Relaxed structures from a DFT study of Te on Si's site at the 30° Shockley partial in Si (Fd-3m)

They can include metastable forms and reference structures, such as a clean host or a free molecule. Learned potentials proposed many of the starting structures, and made any amorphous part.

The defect in the dipole's cell (Si575Te, charge -2), relaxed in r2SCAN:
576
Lattice="20.5541 -18.8822 0.9265 19.5229 18.8822 -0.7957 0 0 15.3992" pbc="T T T"
Si 11.989 9.032 -0.317
Si 27.568 9.813 -0.277
Si 16.493 5.888 -0.158
Si 25.375 6.671 -0.179
Si 25.359 9.019 -0.188
Si 14.229 9.813 -0.208
Si 14.257 12.18 -0.185
Si 21.01 2.74 -0.051
Si 16.547 3.532 -0.088
Si 23.218 3.529 -0.076
Si 23.165 5.882 -0.133
Si 18.718 6.668 -0.13
Si 18.702 9.024 -0.146
Si 20.926 9.807 -0.14
Si 20.939 12.163 -0.111
Si 23.159 12.948 -0.135
Si 16.502 12.95 -0.119
Si 23.2 15.304 -0.067
Si 16.567 15.308 -0.042
Si 18.81 16.105 -0.018
Si 12.384 -0.415 0.149
Si 18.916 -0.4 0.083
Si 14.553 0.388 0.077
Si 21.122 0.386 0.06
Si 16.845 -3.54 0.215
Si 19.052 -2.753 0.189
Si 12.43 -2.782 0.274
Si 25.742 -2.75 0.27
Si 28.084 -6.662 0.412
Si 10.29 -6.038 0.436
Si 10.29 -3.729 0.44
Si 30.32 -5.838 0.514
Si 30.318 -3.447 0.47
Si 8.051 -6.734 0.55
Si 5.883 -2.771 0.671
Si 32.594 -2.708 0.822
Si 5.965 -0.391 0.846
Si 3.803 0.411 0.935
Si 39.582 -0.411 1.071
Si 37.399 0.395 1.13
Si 4.073 2.765 1.164
Si 6.341 3.53 1.248
Si 32.848 -0.365 1.263
Si 6.383 5.895 1.325
Si 33.115 3.6 1.426
Si 33.133 5.941 1.475
Si 8.631 6.651 1.522
Si 30.901 2.884 1.65
Si 28.672 6.756 1.634
Si 28.676 9.084 1.642
Si 10.875 9.844 1.583
Si 9.193 -0.625 1.722
Si 10.953 2.693 1.681
Si 13.133 5.879 1.679
Si 26.487 5.902 1.742
Si 15.354 9.029 1.728
Si 24.249 9.8 1.746
Si 13.175 3.517 1.763
Si 26.529 3.548 1.805
Si 19.834 5.881 1.803
Si 15.363 6.668 1.752
Si 22.051 6.665 1.793
Si 22.032 9.018 1.781
Si 17.587 9.807 1.777
Si 24.254 12.149 1.773
Si 17.61 12.165 1.806
Si 19.839 12.951 1.824
Si 17.673 2.743 1.859
Si 24.329 2.749 1.857
Si 19.889 3.527 1.864
Si 19.897 15.307 1.897
Si 22.122 16.105 1.883
Si 15.599 -0.403 2.046
Si 22.233 -0.403 1.998
Si 28.83 -0.373 1.98
Si 11.253 0.368 2.046
Si 17.802 0.391 2.005
Si 24.422 0.396 1.983
Si 17.974 -16.117 2.094
Si 20.198 -15.319 2.078
Si 20.175 -3.54 2.124
Si 15.732 -2.755 2.139
Si 22.389 -2.755 2.132
Si 20.246 -12.963 2.155
Si 15.822 -12.16 2.205
Si 22.476 -12.179 2.174
Si 15.824 -9.811 2.234
Si 22.491 -9.82 2.206
Si 18.04 -9.03 2.2
Si 18.018 -6.677 2.19
Si 24.709 -6.679 2.234
Si 20.234 -5.894 2.182
Si 13.534 -3.554 2.201
Si 26.893 -3.525 2.232
Si 24.723 -9.041 2.254
Si 13.575 -5.907 2.25
Si 26.939 -5.887 2.311
Si 9.176 -2.885 2.332
Si 29.118 -2.701 2.324
Si 30.906 0.623 2.262
Si 29.201 -9.849 2.407
Si 11.385 -9.061 2.351
Si 11.378 -6.724 2.375
Si 31.446 -6.656 2.471
Si 6.942 -5.955 2.493
Si 6.966 -3.616 2.545
Si 33.696 -5.9 2.655
Si 33.742 -3.534 2.73
Si 7.262 0.363 2.702
Si 36.016 -2.775 2.812
Si 2.748 -0.409 2.856
Si 0.568 0.399 2.905
Si 36.306 -0.422 3.033
Si 34.139 0.375 3.119
Si 7.485 2.705 3.156
Si 34.2 2.757 3.303
Si 32.025 6.713 3.42
Si 9.755 3.434 3.54
Si 29.787 3.717 3.545
Si 9.755 5.825 3.479
Si 29.781 6.028 3.542
Si 11.99 9.03 3.533
Si 11.989 6.65 3.579
Si 14.229 9.812 3.641
Si 27.566 9.839 3.586
Si 14.316 2.735 3.728
Si 27.648 2.76 3.719
Si 16.488 5.884 3.694
Si 23.165 5.888 3.72
Si 18.715 6.666 3.722
Si 25.376 6.678 3.674
Si 18.702 9.023 3.706
Si 25.36 9.029 3.664
Si 20.926 9.807 3.711
Si 14.254 12.179 3.662
Si 20.945 12.165 3.74
Si 16.497 12.95 3.731
Si 23.168 12.95 3.715
Si 21.012 2.743 3.801
Si 16.54 3.526 3.765
Si 23.219 3.535 3.779
Si 16.558 15.307 3.807
Si 23.22 15.308 3.782
Si 18.798 16.104 3.833
Si 18.935 -0.399 3.929
Si 25.523 -0.393 3.924
Si 21.13 0.39 3.913
Si 27.708 0.393 3.892
Si 21.29 -16.114 3.995
Si 16.885 -15.317 4.04
Si 23.529 -15.32 4.024
Si 19.056 -2.752 4.04
Si 14.447 0.386 3.957
Si 16.919 -12.96 4.112
Si 23.584 -12.961 4.101
Si 19.14 -12.174 4.088
Si 19.15 -9.817 4.121
Si 21.374 -9.034 4.128
Si 21.354 -6.678 4.115
Si 16.906 -5.895 4.116
Si 23.579 -5.896 4.144
Si 16.851 -3.543 4.063
Si 23.522 -3.54 4.076
Si 12.424 -2.775 4.132
Si 25.739 -2.739 4.119
Si 12.235 -0.43 4.054
Si 25.826 -12.186 4.168
Si 12.509 -9.836 4.244
Si 25.849 -9.819 4.192
Si 14.714 -9.032 4.168
Si 14.697 -6.683 4.163
Si 28.087 -9.034 4.306
Si 28.091 -6.654 4.261
Si 10.246 -5.911 4.296
Si 10.232 -3.551 4.306
Si 30.337 -3.443 4.306
Si 8.041 -6.705 4.409
Si 30.328 -5.832 4.359
Si 5.925 -2.796 4.517
Si 6.142 -0.433 4.643
Si 32.628 -2.73 4.652
Si 30.941 0.624 4.729
Si 3.935 0.39 4.752
Si 39.536 -0.411 4.938
Si 32.995 -0.4 5.014
Si 37.358 0.395 4.991
Si 4.091 2.755 5.006
Si 6.354 3.519 5.082
Si 33.131 3.609 5.246
Si 6.391 5.888 5.167
Si 33.14 5.947 5.321
Si 30.926 2.877 5.381
Si 8.636 6.649 5.366
Si 10.875 9.845 5.432
Si 10.926 2.679 5.548
Si 13.123 5.87 5.532
Si 28.674 6.752 5.484
Si 28.677 9.08 5.494
Si 13.159 3.503 5.618
Si 26.537 3.543 5.645
Si 26.49 5.898 5.591
Si 15.357 6.663 5.604
Si 22.051 6.667 5.645
Si 15.35 9.026 5.579
Si 22.031 9.018 5.633
Si 17.584 9.807 5.627
Si 24.247 9.799 5.6
Si 24.249 12.147 5.63
Si 17.676 2.745 5.708
Si 24.334 2.748 5.707
Si 19.89 3.529 5.715
Si 19.835 5.883 5.654
Si 17.608 12.166 5.655
Si 19.839 12.952 5.673
Si 19.897 15.31 5.743
Si 22.126 16.107 5.725
Si 29.017 -0.319 5.776
Si 17.82 0.393 5.836
Si 24.422 0.395 5.833
Si 17.969 -16.116 5.946
Si 20.194 -15.316 5.932
Si 15.628 -0.403 5.857
Si 22.232 -0.402 5.856
Si 20.244 -12.96 6.006
Si 15.826 -12.156 6.05
Si 22.473 -12.172 6.026
Si 18.019 -6.675 6.043
Si 20.235 -5.892 6.034
Si 13.54 -3.558 6.05
Si 20.176 -3.539 5.976
Si 15.736 -2.756 5.982
Si 22.389 -2.753 5.983
Si 11.102 0.348 5.996
Si 15.827 -9.808 6.083
Si 22.494 -9.812 6.056
Si 18.042 -9.027 6.051
Si 24.728 -9.029 6.105
Si 24.721 -6.665 6.082
Si 13.58 -5.91 6.092
Si 26.921 -3.492 6.07
Si 11.386 -9.066 6.171
Si 11.382 -6.73 6.175
Si 26.953 -5.863 6.156
Si 29.155 -2.663 6.154
Si 29.203 -9.851 6.254
Si 31.444 -6.656 6.32
Si 9.15 -2.873 6.312
Si 6.936 -5.957 6.363
Si 6.949 -3.621 6.433
Si 33.695 -5.905 6.505
Si 33.743 -3.543 6.581
Si 36.008 -2.773 6.663
Si 2.78 -0.405 6.664
Si 0.584 0.397 6.729
Si 7.104 0.393 6.656
Si 36.24 -0.413 6.889
Si 9.154 -0.62 6.968
Si 34.061 0.391 6.975
Si 7.457 2.724 7.027
Si 34.179 2.762 7.141
Si 9.748 5.832 7.332
Si 32.019 6.724 7.26
Si 9.74 3.445 7.396
Si 29.832 3.619 7.356
Si 29.802 5.956 7.358
Si 11.985 6.654 7.43
Si 11.989 9.033 7.383
Si 27.567 9.815 7.442
Si 16.492 5.889 7.544
Si 25.376 6.671 7.521
Si 25.359 9.019 7.514
Si 14.229 9.813 7.493
Si 14.254 12.18 7.512
Si 14.328 2.735 7.575
Si 27.668 2.753 7.556
Si 16.546 3.533 7.614
Si 23.218 3.531 7.625
Si 23.165 5.883 7.571
Si 18.717 6.669 7.572
Si 18.701 9.025 7.556
Si 20.924 9.808 7.562
Si 20.938 12.164 7.591
Si 23.158 12.949 7.568
Si 16.497 12.955 7.582
Si 23.198 15.305 7.635
Si 25.588 -0.379 7.739
Si 27.807 0.396 7.686
Si 21.011 2.741 7.651
Si 16.559 15.315 7.656
Si 18.802 16.106 7.683
Si 21.293 -16.116 7.84
Si 18.914 -0.399 7.788
Si 14.553 0.388 7.779
Si 21.118 0.388 7.769
Si 16.871 -15.319 7.887
Si 23.534 -15.324 7.865
Si 23.587 -12.964 7.945
Si 19.137 -12.175 7.939
Si 16.845 -3.54 7.915
Si 23.534 -3.534 7.923
Si 19.052 -2.752 7.89
Si 12.384 -0.415 7.851
Si 16.915 -12.962 7.959
Si 25.829 -12.193 8.012
Si 19.151 -9.818 7.971
Si 25.85 -9.823 8.038
Si 14.71 -9.033 8.017
Si 21.375 -9.033 7.978
Si 14.688 -6.684 8.015
Si 21.359 -6.676 7.963
Si 16.899 -5.893 7.967
Si 23.584 -5.891 7.991
Si 12.43 -2.782 7.976
Si 25.753 -2.729 7.957
Si 12.496 -9.815 8.092
Si 28.091 -6.654 8.105
Si 10.291 -6.038 8.139
Si 10.29 -3.728 8.142
Si 30.337 -3.437 8.141
Si 28.088 -9.035 8.152
Si 30.325 -5.826 8.206
Si 8.051 -6.732 8.262
Si 5.881 -2.771 8.375
Si 32.619 -2.727 8.496
Si 30.808 0.563 8.545
Si 5.963 -0.392 8.551
Si 3.801 0.41 8.641
Si 32.885 -0.389 8.837
Si 39.545 -0.408 8.78
Si 37.346 0.391 8.831
Si 4.072 2.765 8.865
Si 6.34 3.53 8.948
Si 6.383 5.896 9.024
Si 33.103 3.598 9.085
Si 30.921 2.787 9.223
Si 33.129 5.936 9.157
Si 8.631 6.652 9.22
Si 28.701 6.7 9.318
Si 28.69 9.042 9.344
Si 10.874 9.848 9.282
Si 9.195 -0.625 9.423
Si 10.953 2.694 9.381
Si 13.132 5.881 9.379
Si 26.498 5.893 9.435
Si 15.352 9.033 9.43
Si 24.249 9.799 9.448
Si 24.34 2.745 9.55
Si 13.175 3.518 9.463
Si 26.54 3.541 9.473
Si 19.834 5.882 9.504
Si 15.362 6.671 9.454
Si 22.052 6.666 9.495
Si 22.032 9.018 9.483
Si 17.585 9.81 9.478
Si 24.254 12.148 9.474
Si 17.606 12.168 9.506
Si 19.836 12.953 9.525
Si 28.973 -0.362 9.63
Si 17.673 2.743 9.56
Si 19.889 3.528 9.565
Si 19.891 15.31 9.598
Si 22.117 16.106 9.584
Si 15.599 -0.404 9.749
Si 22.257 -0.4 9.694
Si 11.253 0.368 9.747
Si 17.802 0.39 9.71
Si 24.457 0.392 9.653
Si 17.961 -16.119 9.791
Si 20.19 -15.322 9.779
Si 20.179 -3.539 9.822
Si 15.731 -2.757 9.839
Si 22.395 -2.752 9.827
Si 20.242 -12.964 9.854
Si 15.818 -12.165 9.897
Si 22.473 -12.179 9.873
Si 15.823 -9.815 9.93
Si 22.491 -9.819 9.904
Si 18.04 -9.031 9.898
Si 18.019 -6.678 9.889
Si 24.715 -6.675 9.93
Si 13.575 -5.911 9.95
Si 20.236 -5.893 9.88
Si 13.534 -3.558 9.902
Si 26.909 -3.516 9.914
Si 11.387 -9.07 10.048
Si 24.724 -9.038 9.952
Si 26.945 -5.88 10.003
Si 9.176 -2.885 10.033
Si 29.136 -2.69 9.994
Si 29.2 -9.848 10.104
Si 11.379 -6.731 10.075
Si 31.442 -6.651 10.166
Si 6.943 -5.956 10.201
Si 6.966 -3.617 10.248
Si 33.693 -5.903 10.356
Si 33.745 -3.537 10.417
Si 7.265 0.365 10.401
Si 36.006 -2.77 10.515
Si 2.734 -0.408 10.558
Si 0.547 0.399 10.606
Si 36.215 -0.409 10.745
Si 34.027 0.429 10.755
Si 7.485 2.706 10.856
Si 34.172 2.786 10.98
Si 32.027 6.693 11.109
Si 9.755 3.436 11.239
Si 29.814 3.576 11.164
Si 9.755 5.827 11.178
Si 29.811 5.925 11.227
Si 11.989 9.034 11.232
Si 11.988 6.653 11.278
Si 14.227 9.818 11.344
Si 27.577 9.815 11.281
Si 14.316 2.734 11.428
Si 27.635 2.769 11.409
Si 16.488 5.884 11.394
Si 23.172 5.884 11.417
Si 18.714 6.667 11.421
Si 25.384 6.672 11.366
Si 18.701 9.023 11.404
Si 25.364 9.023 11.361
Si 20.925 9.808 11.41
Si 14.25 12.187 11.367
Si 20.944 12.165 11.438
Si 16.494 12.956 11.432
Si 23.167 12.95 11.414
Si 27.757 0.418 11.486
Si 21.017 2.742 11.497
Si 16.54 3.527 11.465
Si 23.225 3.531 11.47
Si 16.553 15.315 11.508
Si 23.22 15.308 11.48
Si 18.793 16.107 11.535
Si 18.945 -0.4 11.628
Si 25.568 -0.401 11.593
Si 21.144 0.389 11.608
Si 21.282 -16.115 11.695
Si 16.873 -15.316 11.738
Si 23.524 -15.321 11.724
Si 19.058 -2.753 11.738
Si 14.445 0.385 11.657
Si 16.912 -12.96 11.808
Si 23.581 -12.962 11.8
Si 19.135 -12.176 11.787
Si 19.147 -9.819 11.82
Si 21.372 -9.036 11.826
Si 21.355 -6.679 11.813
Si 16.905 -5.899 11.815
Si 23.58 -5.898 11.84
Si 16.852 -3.546 11.763
Si 23.524 -3.54 11.772
Si 12.423 -2.777 11.832
Si 25.747 -2.748 11.803
Si 12.235 -0.431 11.754
Si 25.824 -12.187 11.867
Si 12.505 -9.852 11.942
Si 25.848 -9.819 11.89
Si 14.711 -9.042 11.866
Si 14.695 -6.691 11.862
Si 28.087 -9.035 12.003
Si 28.088 -6.654 11.955
Si 10.248 -5.917 11.995
Si 10.232 -3.555 12.005
Si 30.322 -3.439 11.987
Si 8.047 -6.723 12.108
Si 30.328 -5.831 12.06
Si 5.923 -2.792 12.215
Si 6.142 -0.43 12.339
Si 32.619 -2.761 12.352
Si 3.936 0.392 12.445
Si 39.505 -0.407 12.638
Si 33.085 -0.45 12.703
Si 37.313 0.397 12.691
Si 4.091 2.756 12.704
Si 6.354 3.521 12.781
Si 6.391 5.889 12.865
Si 33.146 3.613 12.962
Si 33.134 5.956 13.026
Si 30.892 3.049 13.143
Si 8.636 6.651 13.065
Si 10.875 9.847 13.133
Si 10.926 2.679 13.246
Si 13.123 5.871 13.231
Si 28.698 6.697 13.172
Si 28.689 9.041 13.186
Si 13.159 3.503 13.317
Si 26.529 3.548 13.337
Si 26.493 5.898 13.289
Si 15.356 6.663 13.303
Si 22.053 6.664 13.341
Si 15.35 9.026 13.278
Si 22.032 9.016 13.33
Si 17.584 9.807 13.325
Si 24.249 9.796 13.296
Si 24.25 12.144 13.327
Si 17.678 2.743 13.405
Si 24.333 2.744 13.402
Si 19.893 3.528 13.411
Si 19.836 5.882 13.351
Si 17.609 12.166 13.352
Si 19.84 12.953 13.37
Si 19.9 15.31 13.44
Si 22.128 16.108 13.423
Si 28.644 -0.455 13.487
Si 22.252 -0.402 13.548
Si 17.822 0.391 13.532
Si 24.454 0.39 13.515
Si 17.954 -16.117 13.646
Si 20.184 -15.32 13.632
Si 15.629 -0.405 13.555
Si 20.237 -12.964 13.705
Si 22.467 -12.178 13.725
Si 18.018 -6.677 13.742
Si 20.235 -5.894 13.732
Si 13.54 -3.562 13.748
Si 20.178 -3.539 13.675
Si 15.736 -2.759 13.68
Si 22.393 -2.755 13.68
Si 11.101 0.349 13.694
Te 30.959 0.564 13.742
Si 15.827 -12.159 13.753
Si 15.824 -9.81 13.784
Si 22.487 -9.82 13.755
Si 18.041 -9.03 13.75
Si 24.72 -9.042 13.804
Si 24.705 -6.682 13.782
Si 13.579 -5.914 13.791
Si 26.879 -3.538 13.77
Si 11.387 -9.076 13.869
Si 11.382 -6.737 13.873
Si 26.937 -5.899 13.858
Si 29.117 -2.746 13.862
Si 29.202 -9.849 13.954
Si 31.442 -6.652 14.023
Si 9.15 -2.873 14.01
Si 6.936 -5.958 14.054
Si 6.949 -3.622 14.127
Si 33.691 -5.896 14.215
Si 33.734 -3.527 14.303
Si 36.008 -2.773 14.373
Si 2.784 -0.404 14.353
Si 0.59 0.398 14.413
Si 7.105 0.395 14.352
Si 36.245 -0.416 14.627
Si 9.153 -0.62 14.666
Si 34.057 0.39 14.737
Si 7.457 2.726 14.725
Si 34.174 2.768 14.866
Si 9.748 5.833 15.032
Si 32.022 6.722 14.976
Si 9.74 3.445 15.095
Si 29.793 3.649 15.141
Si 29.795 5.984 15.11
Si 11.985 6.653 15.129
Si 14.328 2.734 15.273
Si 27.627 2.771 15.267
Si 27.711 0.417 15.444
Si 21.293 -16.116 15.536
Si 25.53 -0.402 15.475
Si 16.871 -15.32 15.595
Si 23.535 -15.324 15.563
Si 23.586 -12.965 15.644
Si 19.135 -12.177 15.64
Si 23.521 -3.543 15.625
Si 16.913 -12.962 15.665
Si 25.829 -12.195 15.712
Si 19.148 -9.82 15.671
Si 25.848 -9.826 15.739
Si 14.71 -9.033 15.72
Si 21.372 -9.037 15.678
Si 14.688 -6.684 15.715
Si 21.354 -6.68 15.664
Si 16.899 -5.894 15.666
Si 23.579 -5.899 15.693
Si 12.494 -9.815 15.796
Si 28.086 -9.041 15.854
